Relaxed structures from a DFT study of Si on Co's site at the basal ⟨a⟩ edge dislocation in Co (P63/mmc)

They can include metastable forms and reference structures, such as a clean host or a free molecule. Learned potentials proposed many of the starting structures, and made any amorphous part.

The defect in the dipole's cell (Co743Si, net moment 1231.7 μB), relaxed in RPBE with the first 504 atoms held:
744
Lattice="39.1538 0 0 0.0682 24.4975 2.1788 0 0 8.7151" pbc="T T T"
Co 9.427 5.296 0.511
Co 12.111 5.293 0.528
Co 4.012 5.225 0.642
Co 6.728 5.303 0.561
Co 14.832 5.261 0.603
Co 19.924 0.987 0.742
Co 38.115 0.956 0.746
Co 1.569 1.085 0.725
Co 17.309 1.12 0.718
Co 4.181 1.202 0.7
Co 14.694 1.227 0.691
Co 6.795 1.272 0.68
Co 9.428 1.291 0.673
Co 12.07 1.279 0.676
Co 25.227 4.828 0.71
Co 27.77 4.785 0.712
Co 30.311 4.782 0.713
Co 32.853 4.818 0.712
Co 22.678 4.904 0.705
Co 35.397 4.888 0.71
Co 20.113 5.01 0.694
Co 37.952 4.985 0.704
Co 1.378 5.101 0.686
Co 17.511 5.135 0.667
Co 32.924 0.762 0.779
Co 35.516 0.841 0.763
Co 5.88 9.446 0.857
Co 10.704 9.447 0.927
Co 8.297 9.457 0.914
Co 13.114 9.45 0.887
Co 8.098 3.301 1.234
Co 10.758 3.294 1.22
Co 2.815 3.167 1.345
Co 16.056 3.208 1.316
Co 5.452 3.277 1.287
Co 13.414 3.287 1.257
Co 29.032 2.748 1.447
Co 23.881 2.838 1.432
Co 26.457 2.773 1.443
Co 31.605 2.765 1.446
Co 34.178 2.823 1.438
Co 21.295 2.939 1.408
Co 36.756 2.914 1.421
Co 0.197 3.033 1.391
Co 18.688 3.068 1.37
Co 26.546 6.84 1.409
Co 29.05 6.818 1.407
Co 31.555 6.834 1.409
Co 24.046 6.899 1.417
Co 34.058 6.886 1.416
Co 21.556 6.989 1.432
Co 36.555 6.968 1.428
Co 39.034 7.077 1.449
Co 33.972 10.98 1.388
Co 36.426 11.074 1.426
Co 36.335 15.195 1.408
Co 19.091 7.109 1.463
Co 2.326 7.209 1.496
Co 16.668 7.256 1.538
Co 38.873 11.199 1.466
Co 2.159 11.333 1.507
Co 16.831 11.371 1.524
Co 38.774 15.333 1.453
Co 2.073 15.455 1.482
Co 4.541 15.55 1.504
Co 7.018 15.61 1.521
Co 9.498 15.634 1.53
Co 11.977 15.621 1.527
Co 14.454 15.571 1.511
Co 4.726 7.351 1.606
Co 4.603 11.448 1.552
Co 7.053 11.51 1.598
Co 9.497 11.519 1.625
Co 11.937 11.513 1.614
Co 14.385 11.471 1.573
Co 7.105 7.394 1.748
Co 14.284 7.38 1.679
Co 9.499 7.357 1.81
Co 11.901 7.366 1.789
Co 8.084 5.301 2.708
Co 10.768 5.293 2.689
Co 13.466 5.29 2.739
Co 2.685 5.163 2.847
Co 16.184 5.202 2.819
Co 5.364 5.279 2.782
Co 31.539 8.88 2.83
Co 34.017 8.931 2.846
Co 36.408 13.135 2.837
Co 36.248 17.255 2.838
Co 36.815 0.895 2.934
Co 0.264 1.021 2.915
Co 2.875 1.147 2.892
Co 18.617 1.054 2.909
Co 5.487 1.244 2.867
Co 16.001 1.18 2.883
Co 8.109 1.286 2.854
Co 10.75 1.288 2.852
Co 13.384 1.26 2.861
Co 26.499 4.802 2.89
Co 29.041 4.779 2.891
Co 31.582 4.795 2.891
Co 34.124 4.849 2.89
Co 23.953 4.862 2.887
Co 36.673 4.933 2.886
Co 0.084 5.042 2.875
Co 21.398 4.954 2.88
Co 18.818 5.07 2.862
Co 36.488 9.019 2.867
Co 38.945 9.135 2.894
Co 19.189 9.169 2.905
Co 2.234 9.27 2.934
Co 38.848 13.268 2.879
Co 2.138 13.397 2.919
Co 38.682 17.392 2.898
Co 2 17.507 2.923
Co 4.494 17.596 2.936
Co 14.507 17.618 2.94
Co 6.996 17.656 2.944
Co 9.501 17.681 2.947
Co 12.005 17.668 2.946
Co 1.774 21.559 2.94
Co 4.356 21.657 2.92
Co 6.929 21.723 2.91
Co 12.077 21.736 2.91
Co 14.652 21.68 2.919
Co 9.502 21.751 2.907
Co 31.626 0.739 2.966
Co 34.22 0.796 2.95
Co 16.754 9.315 2.956
Co 4.665 9.403 2.997
Co 14.325 9.43 3.032
Co 4.591 13.5 2.958
Co 14.402 13.522 2.971
Co 7.047 13.562 2.987
Co 9.499 13.581 2.998
Co 11.949 13.57 2.994
Co 35.703 21.3 3.024
Co 38.328 21.434 2.974
Co 9.501 9.449 3.107
Co 7.091 9.462 3.068
Co 11.908 9.45 3.091
Co 6.774 3.299 3.437
Co 9.428 3.297 3.399
Co 12.088 3.293 3.412
Co 1.503 3.099 3.549
Co 17.375 3.14 3.523
Co 4.133 3.23 3.496
Co 14.736 3.26 3.465
Co 25.169 2.801 3.617
Co 27.744 2.755 3.625
Co 30.319 2.752 3.626
Co 32.892 2.789 3.622
Co 22.59 2.884 3.6
Co 35.466 2.864 3.609
Co 19.995 3.001 3.57
Co 38.051 2.971 3.586
Co 27.798 6.824 3.586
Co 30.302 6.821 3.586
Co 22.799 6.94 3.602
Co 25.295 6.865 3.591
Co 32.807 6.855 3.591
Co 35.308 6.923 3.6
Co 20.319 7.046 3.622
Co 37.798 7.02 3.615
Co 1.109 7.141 3.646
Co 35.2 11.022 3.585
Co 37.65 11.134 3.625
Co 37.553 15.265 3.612
Co 0.845 15.397 3.647
Co 3.142 19.59 3.646
Co 5.689 19.667 3.643
Co 8.231 19.712 3.642
Co 10.772 19.718 3.642
Co 13.314 19.685 3.644
Co 36.955 23.383 3.635
Co 0.411 23.512 3.613
Co 3.012 23.633 3.595
Co 5.606 23.722 3.579
Co 13.402 23.739 3.573
Co 15.998 23.662 3.589
Co 8.2 23.768 3.565
Co 10.802 23.773 3.561
Co 17.873 7.18 3.671
Co 3.531 7.281 3.721
Co 0.939 11.266 3.665
Co 3.38 11.396 3.708
Co 15.61 11.429 3.727
Co 3.305 15.506 3.672
Co 5.779 15.585 3.692
Co 8.258 15.627 3.706
Co 10.738 15.632 3.709
Co 13.216 15.601 3.699
Co 37.147 19.369 3.677
Co 0.583 19.487 3.654
Co 34.343 23.275 3.661
Co 15.473 7.331 3.782
Co 5.828 11.487 3.755
Co 8.277 11.519 3.794
Co 10.717 11.517 3.803
Co 13.16 11.499 3.775
Co 5.916 7.396 3.861
Co 13.095 7.382 3.925
Co 8.299 7.373 3.97
Co 10.701 7.354 3.988
Co 6.728 5.302 4.919
Co 9.427 5.296 4.868
Co 12.111 5.294 4.886
Co 14.694 1.227 5.049
Co 6.795 1.272 5.037
Co 9.428 1.291 5.031
Co 12.07 1.279 5.034
Co 1.378 5.101 5.043
Co 17.511 5.135 5.024
Co 4.011 5.226 4.999
Co 14.831 5.261 4.96
Co 32.779 8.901 5.016
Co 35.254 8.971 5.035
Co 35.186 13.076 4.993
Co 37.628 13.2 5.037
Co 32.924 0.762 5.137
Co 35.516 0.841 5.121
Co 19.924 0.987 5.099
Co 38.115 0.956 5.104
Co 1.569 1.085 5.083
Co 17.309 1.12 5.075
Co 4.181 1.202 5.058
Co 25.227 4.828 5.067
Co 27.77 4.785 5.07
Co 30.311 4.782 5.07
Co 32.853 4.818 5.07
Co 22.678 4.904 5.063
Co 35.397 4.888 5.068
Co 20.113 5.01 5.052
Co 37.952 4.985 5.061
Co 37.719 9.074 5.058
Co 1.014 9.201 5.09
Co 17.97 9.241 5.106
Co 3.45 9.34 5.14
Co 0.915 13.334 5.078
Co 3.363 13.453 5.117
Co 15.628 13.481 5.131
Co 37.459 17.326 5.054
Co 0.76 17.452 5.092
Co 3.245 17.555 5.109
Co 5.744 17.63 5.119
Co 13.257 17.647 5.123
Co 8.248 17.673 5.125
Co 10.753 17.679 5.126
Co 0.477 21.499 5.134
Co 3.067 21.612 5.108
Co 15.941 21.639 5.106
Co 5.642 21.695 5.093
Co 8.215 21.742 5.087
Co 10.789 21.749 5.087
Co 13.364 21.713 5.092
Co 5.88 9.446 5.214
Co 15.539 9.382 5.171
Co 13.114 9.45 5.245
Co 5.819 13.536 5.153
Co 8.274 13.576 5.174
Co 10.724 13.579 5.176
Co 13.175 13.552 5.164
Co 37.018 21.367 5.176
Co 10.704 9.447 5.285
Co 8.297 9.457 5.272
Co 5.452 3.278 5.645
Co 8.099 3.301 5.591
Co 10.759 3.294 5.577
Co 13.414 3.287 5.615
Co 0.197 3.033 5.748
Co 18.688 3.068 5.727
Co 2.815 3.167 5.703
Co 16.056 3.208 5.674
Co 33.972 10.98 5.746
Co 6.902 23.75 5.75
Co 9.5 23.775 5.739
Co 12.103 23.761 5.744
Co 29.031 2.748 5.805
Co 23.881 2.838 5.789
Co 26.457 2.773 5.801
Co 31.605 2.765 5.803
Co 34.178 2.823 5.795
Co 21.295 2.939 5.766
Co 36.756 2.914 5.778
Co 26.546 6.84 5.767
Co 29.05 6.818 5.765
Co 31.555 6.834 5.767
Co 24.046 6.899 5.774
Co 34.058 6.886 5.774
Co 21.556 6.989 5.789
Co 36.555 6.968 5.786
Co 19.091 7.109 5.82
Co 39.034 7.077 5.806
Co 36.426 11.074 5.784
Co 38.873 11.199 5.823
Co 36.335 15.195 5.766
Co 38.774 15.333 5.81
Co 2.073 15.455 5.839
Co 38.447 19.429 5.842
Co 1.865 19.542 5.828
Co 4.416 19.633 5.823
Co 6.96 19.694 5.821
Co 9.501 19.72 5.82
Co 12.043 19.706 5.822
Co 14.587 19.655 5.824
Co 35.649 23.324 5.827
Co 38.261 23.447 5.803
Co 1.712 23.575 5.783
Co 17.298 23.608 5.777
Co 4.309 23.683 5.766
Co 14.7 23.706 5.76
Co 2.326 7.209 5.854
Co 16.668 7.256 5.895
Co 2.159 11.333 5.865
Co 4.603 11.448 5.91
Co 16.831 11.371 5.882
Co 14.385 11.471 5.93
Co 4.541 15.55 5.861
Co 7.018 15.61 5.879
Co 9.498 15.634 5.888
Co 11.977 15.621 5.884
Co 14.454 15.571 5.869
Co 35.831 19.305 5.878
Co 4.726 7.352 5.964
Co 14.284 7.38 6.036
Co 7.053 11.51 5.956
Co 9.497 11.519 5.982
Co 11.937 11.513 5.972
Co 7.105 7.393 6.106
Co 11.901 7.366 6.147
Co 9.498 7.357 6.167
Co 10.768 5.293 7.047
Co 5.364 5.28 7.14
Co 8.084 5.301 7.065
Co 13.467 5.29 7.097
Co 2.875 1.147 7.249
Co 5.487 1.244 7.225
Co 16.001 1.18 7.24
Co 8.109 1.286 7.211
Co 10.75 1.288 7.21
Co 13.385 1.26 7.218
Co 26.499 4.802 7.247
Co 29.041 4.779 7.249
Co 31.582 4.795 7.249
Co 34.124 4.849 7.248
Co 23.953 4.862 7.244
Co 36.673 4.933 7.244
Co 0.084 5.042 7.233
Co 21.398 4.954 7.237
Co 18.818 5.07 7.22
Co 2.685 5.163 7.205
Co 16.184 5.202 7.176
Co 31.539 8.88 7.188
Co 34.017 8.931 7.204
Co 36.488 9.019 7.225
Co 36.408 13.135 7.194
Co 38.848 13.268 7.237
Co 36.248 17.255 7.195
Co 31.626 0.739 7.323
Co 34.22 0.796 7.308
Co 36.815 0.895 7.292
Co 0.264 1.021 7.273
Co 18.617 1.054 7.266
Co 38.945 9.135 7.252
Co 19.189 9.169 7.262
Co 2.234 9.27 7.291
Co 16.754 9.314 7.314
Co 2.138 13.397 7.276
Co 4.591 13.5 7.315
Co 14.402 13.522 7.328
Co 7.047 13.562 7.345
Co 38.682 17.392 7.256
Co 2 17.507 7.28
Co 4.494 17.596 7.293
Co 14.507 17.618 7.297
Co 6.996 17.656 7.302
Co 9.501 17.681 7.305
Co 12.005 17.668 7.304
Co 38.328 21.434 7.332
Co 1.774 21.558 7.298
Co 4.356 21.658 7.278
Co 6.929 21.723 7.268
Co 12.077 21.736 7.267
Co 14.652 21.68 7.276
Co 9.502 21.751 7.265
Co 4.665 9.403 7.354
Co 14.325 9.43 7.389
Co 7.091 9.461 7.426
Co 11.908 9.45 7.449
Co 9.499 13.581 7.356
Co 11.949 13.57 7.351
Co 35.703 21.3 7.382
Co 9.501 9.449 7.464
Co 6.773 3.299 7.794
Co 9.428 3.296 7.756
Co 12.088 3.293 7.769
Co 14.736 3.26 7.823
Co 19.995 3.001 7.927
Co 38.051 2.971 7.944
Co 1.503 3.099 7.906
Co 17.375 3.14 7.881
Co 4.133 3.23 7.853
Co 27.798 6.824 7.944
Co 30.302 6.821 7.944
Co 25.295 6.865 7.948
Co 32.807 6.855 7.948
Co 35.2 11.022 7.943
Co 5.605 23.722 7.937
Co 13.402 23.739 7.93
Co 15.998 23.662 7.947
Co 8.2 23.768 7.922
Co 10.802 23.773 7.919
Co 25.169 2.801 7.975
Co 27.744 2.755 7.982
Co 30.319 2.752 7.983
Co 32.892 2.789 7.979
Co 22.59 2.884 7.958
Co 35.466 2.864 7.967
Co 22.799 6.94 7.959
Co 35.308 6.923 7.958
Co 20.319 7.046 7.98
Co 37.798 7.02 7.973
Co 1.109 7.141 8.003
Co 17.873 7.18 8.028
Co 37.65 11.134 7.982
Co 0.939 11.266 8.022
Co 37.553 15.265 7.969
Co 0.845 15.397 8.005
Co 3.305 15.506 8.03
Co 5.779 15.585 8.049
Co 37.147 19.368 8.035
Co 0.583 19.487 8.012
Co 3.142 19.59 8.003
Co 5.689 19.667 8
Co 8.231 19.712 7.999
Co 10.772 19.718 8
Co 13.314 19.685 8.001
Co 34.343 23.275 8.018
Co 36.955 23.383 7.993
Co 0.411 23.512 7.971
Co 3.012 23.633 7.953
Co 3.531 7.281 8.078
Co 15.473 7.33 8.139
Co 3.38 11.396 8.066
Co 15.61 11.429 8.085
Co 5.828 11.487 8.112
Co 13.16 11.5 8.132
Co 8.258 15.627 8.063
Co 10.738 15.632 8.067
Co 13.216 15.601 8.056
Co 5.916 7.397 8.218
Co 8.276 11.519 8.152
Co 10.717 11.517 8.16
Co 8.298 7.372 8.327
Co 10.701 7.354 8.346
Co 13.095 7.382 8.282
Co 35.186 13.076 9.35
Co 32.779 8.901 9.373
Co 35.254 8.971 9.392
Co 37.719 9.074 9.416
Co 1.014 9.201 9.448
Co 37.628 13.2 9.395
Co 0.915 13.334 9.435
Co 37.459 17.326 9.411
Co 0.76 17.452 9.449
Co 5.642 21.695 9.45
Co 8.215 21.742 9.444
Co 10.789 21.749 9.444
Co 13.364 21.713 9.449
Co 17.97 9.241 9.464
Co 3.45 9.34 9.498
Co 15.539 9.382 9.529
Co 3.363 13.453 9.475
Co 5.819 13.536 9.511
Co 15.628 13.481 9.489
Co 8.274 13.576 9.531
Co 10.724 13.579 9.534
Co 13.175 13.551 9.521
Co 3.245 17.555 9.466
Co 5.744 17.63 9.477
Co 13.257 17.647 9.48
Co 8.248 17.673 9.482
Co 10.753 17.679 9.484
Co 37.018 21.367 9.533
Co 0.477 21.499 9.492
Co 3.066 21.612 9.465
Co 15.941 21.639 9.463
Co 1.712 23.575 10.14
Co 17.298 23.608 10.134
Co 4.309 23.683 10.124
Co 6.902 23.75 10.108
Co 14.7 23.706 10.117
Co 9.5 23.776 10.097
Co 12.103 23.761 10.102
Co 35.831 19.305 10.236
Co 38.447 19.429 10.2
Co 1.865 19.542 10.185
Co 4.416 19.632 10.18
Co 6.96 19.694 10.178
Co 9.501 19.72 10.178
Co 12.043 19.706 10.179
Co 14.587 19.655 10.181
Co 35.649 23.324 10.184
Co 38.261 23.447 10.16
Co 27.721 0.727 0.789
Co 30.325 0.725 0.791
Co 25.125 0.774 0.774
Co 22.529 0.863 0.759
Co 26.616 10.933 1.369
Co 29.067 10.917 1.359
Co 31.517 10.929 1.364
Co 24.161 10.993 1.399
Co 21.711 11.103 1.439
Co 24.249 15.063 1.362
Co 21.828 15.237 1.424
Co 19.27 11.236 1.48
Co 19.385 15.37 1.462
Co 16.927 15.485 1.489
Co 29.079 17.145 2.54
Co 26.681 17.115 2.591
Co 31.476 17.118 2.579
Co 29.073 12.98 2.733
Co 31.513 12.983 2.748
Co 33.857 17.121 2.708
Co 26.579 8.886 2.833
Co 29.059 8.864 2.825
Co 24.178 13.049 2.802
Co 26.631 12.989 2.756
Co 33.963 13.03 2.79
Co 21.737 13.167 2.848
Co 24.306 17.126 2.763
Co 23.828 0.813 2.945
Co 21.227 0.924 2.929
Co 24.103 8.946 2.851
Co 21.639 9.043 2.873
Co 19.3 13.304 2.892
Co 16.855 13.43 2.933
Co 21.92 17.291 2.861
Co 19.484 17.424 2.906
Co 17.005 17.534 2.928
Co 17.231 21.588 2.936
Co 26.423 0.745 2.961
Co 29.023 0.722 2.971
Co 22.449 21.328 3.014
Co 19.827 21.467 2.966
Co 25.087 21.203 3.063
Co 27.743 21.2 3.125
Co 30.406 21.199 3.128
Co 33.061 21.208 3.084
Co 27.876 15.048 3.438
Co 30.281 15.047 3.434
Co 27.842 10.921 3.54
Co 30.291 10.919 3.538
Co 25.462 15.042 3.506
Co 32.692 15.043 3.481
Co 32.744 10.95 3.553
Co 22.935 11.045 3.598
Co 25.389 10.959 3.56
Co 20.49 11.167 3.638
Co 35.12 15.127 3.555
Co 23.031 15.152 3.582
Co 20.603 15.3 3.626
Co 15.86 19.615 3.647
Co 23.828 23.29 3.65
Co 21.21 23.414 3.626
Co 18.599 23.546 3.606
Co 18.051 11.306 3.681
Co 18.156 15.43 3.656
Co 15.692 15.532 3.68
Co 34.489 19.245 3.732
Co 23.639 19.264 3.721
Co 20.999 19.4 3.674
Co 18.416 19.517 3.654
Co 26.439 23.22 3.672
Co 29.08 23.206 3.678
Co 31.722 23.218 3.675
Co 26.368 19.2 3.795
Co 29.073 19.203 3.843
Co 31.763 19.197 3.811
Co 27.877 17.134 4.726
Co 30.281 17.136 4.73
Co 25.507 17.109 4.838
Co 32.669 17.102 4.813
Co 27.852 12.977 4.917
Co 30.292 12.978 4.915
Co 32.737 12.999 4.946
Co 25.341 8.911 5.02
Co 27.819 8.87 5.006
Co 30.299 8.867 5.005
Co 22.869 8.991 5.04
Co 25.404 13.008 4.958
Co 22.961 13.102 5.007
Co 20.521 13.234 5.05
Co 23.135 17.21 5.003
Co 35.048 17.182 4.96
Co 27.722 0.728 5.147
Co 30.324 0.723 5.15
Co 25.125 0.773 5.133
Co 22.529 0.864 5.116
Co 20.412 9.104 5.066
Co 18.079 13.37 5.092
Co 20.713 17.359 5.07
Co 18.249 17.482 5.1
Co 15.759 17.579 5.114
Co 18.526 21.531 5.128
Co 34.383 21.242 5.232
Co 23.767 21.267 5.217
Co 21.133 21.402 5.166
Co 26.414 21.2 5.278
Co 29.075 21.202 5.315
Co 31.736 21.197 5.29
Co 26.674 15.035 5.641
Co 29.079 15.049 5.607
Co 31.485 15.039 5.631
Co 26.616 10.935 5.726
Co 29.066 10.915 5.716
Co 31.517 10.929 5.721
Co 24.253 15.102 5.722
Co 33.905 15.072 5.696
Co 24.162 10.996 5.756
Co 21.711 11.102 5.797
Co 19.27 11.236 5.838
Co 21.822 15.228 5.783
Co 19.382 15.367 5.822
Co 16.926 15.485 5.848
Co 19.703 19.461 5.84
Co 17.136 19.569 5.828
Co 33.034 23.239 5.848
Co 25.132 23.252 5.843
Co 22.517 23.352 5.816
Co 19.903 23.481 5.794
Co 24.996 19.227 5.927
Co 22.307 19.337 5.864
Co 27.758 23.208 5.856
Co 30.404 23.208 5.857
Co 27.735 19.202 6.001
Co 30.415 19.2 6.015
Co 33.127 19.204 5.952
Co 26.714 17.108 6.932
Co 29.093 17.143 6.899
Co 31.483 17.115 6.94
Co 26.629 12.991 7.113
Co 29.072 12.975 7.09
Co 31.514 12.982 7.106
Co 33.963 13.03 7.148
Co 33.859 17.12 7.067
Co 24.346 17.166 7.117
Co 24.103 8.945 7.208
Co 26.58 8.885 7.19
Co 29.059 8.864 7.182
Co 21.638 9.043 7.231
Co 24.182 13.052 7.159
Co 21.742 13.168 7.209
Co 19.302 13.304 7.25
Co 21.937 17.29 7.22
Co 26.422 0.746 7.319
Co 29.022 0.72 7.328
Co 23.828 0.812 7.303
Co 21.228 0.923 7.288
Co 16.856 13.43 7.291
Co 19.489 17.424 7.267
Co 17.007 17.534 7.286
Co 19.827 21.469 7.324
Co 17.231 21.588 7.294
Co 25.093 21.221 7.428
Co 33.061 21.208 7.441
Co 22.446 21.336 7.368
Co 27.729 21.185 7.483
Co 30.405 21.197 7.488
Co 27.883 15.038 7.795
Co 30.284 15.043 7.792
Co 32.694 15.043 7.839
Co 27.841 10.921 7.898
Co 30.291 10.919 7.896
Co 32.744 10.949 7.91
Co 25.389 10.956 7.916
Co 25.469 15.031 7.857
Co 35.121 15.126 7.913
Co 23.041 15.165 7.931
Co 22.937 11.044 7.954
Co 20.49 11.168 7.996
Co 18.051 11.305 8.038
Co 20.607 15.301 7.983
Co 18.159 15.43 8.014
Co 15.693 15.532 8.037
Co 20.996 19.401 8.031
Co 18.417 19.517 8.011
Co 15.86 19.615 8.004
Co 26.443 23.223 8.031
Co 29.077 23.201 8.034
Co 31.721 23.217 8.033
Co 23.825 23.292 8.01
Co 21.209 23.416 7.985
Co 18.598 23.546 7.964
Co 34.489 19.245 8.089
Co 23.616 19.293 8.063
Co 26.351 19.176 8.161
Co 29.055 19.199 8.199
Co 31.764 19.197 8.168
Co 27.879 17.134 9.093
Co 30.268 17.134 9.086
Si 25.515 17.069 9.2
Co 32.666 17.102 9.173
Co 25.405 12.999 9.313
Co 27.854 12.979 9.279
Co 30.291 12.979 9.272
Co 32.737 12.999 9.304
Co 23.164 17.229 9.348
Co 35.048 17.182 9.318
Co 25.341 8.91 9.377
Co 27.82 8.871 9.364
Co 30.299 8.867 9.362
Co 22.869 8.99 9.397
Co 20.412 9.103 9.424
Co 22.957 13.101 9.363
Co 20.521 13.238 9.409
Co 18.079 13.371 9.449
Co 20.731 17.36 9.425
Co 18.252 17.482 9.455
Co 15.76 17.579 9.471
Co 21.136 21.4 9.524
Co 18.527 21.53 9.486
Co 26.407 21.188 9.635
Co 31.738 21.198 9.646
Co 34.383 21.243 9.59
Co 23.773 21.262 9.581
Co 29.075 21.2 9.67
Co 26.668 15.015 10
Co 31.484 15.039 9.989
Co 29.077 15.053 9.966
Co 33.905 15.072 10.053
Co 22.311 19.337 10.23
Co 19.705 19.459 10.197
Co 17.137 19.569 10.186
Co 25.134 23.25 10.199
Co 27.757 23.206 10.212
Co 30.403 23.208 10.214
Co 33.034 23.24 10.206
Co 22.519 23.347 10.175
Co 19.903 23.48 10.152
Co 25.003 19.174 10.282
Co 33.127 19.205 10.31
Co 27.73 19.205 10.369
Co 30.418 19.202 10.366
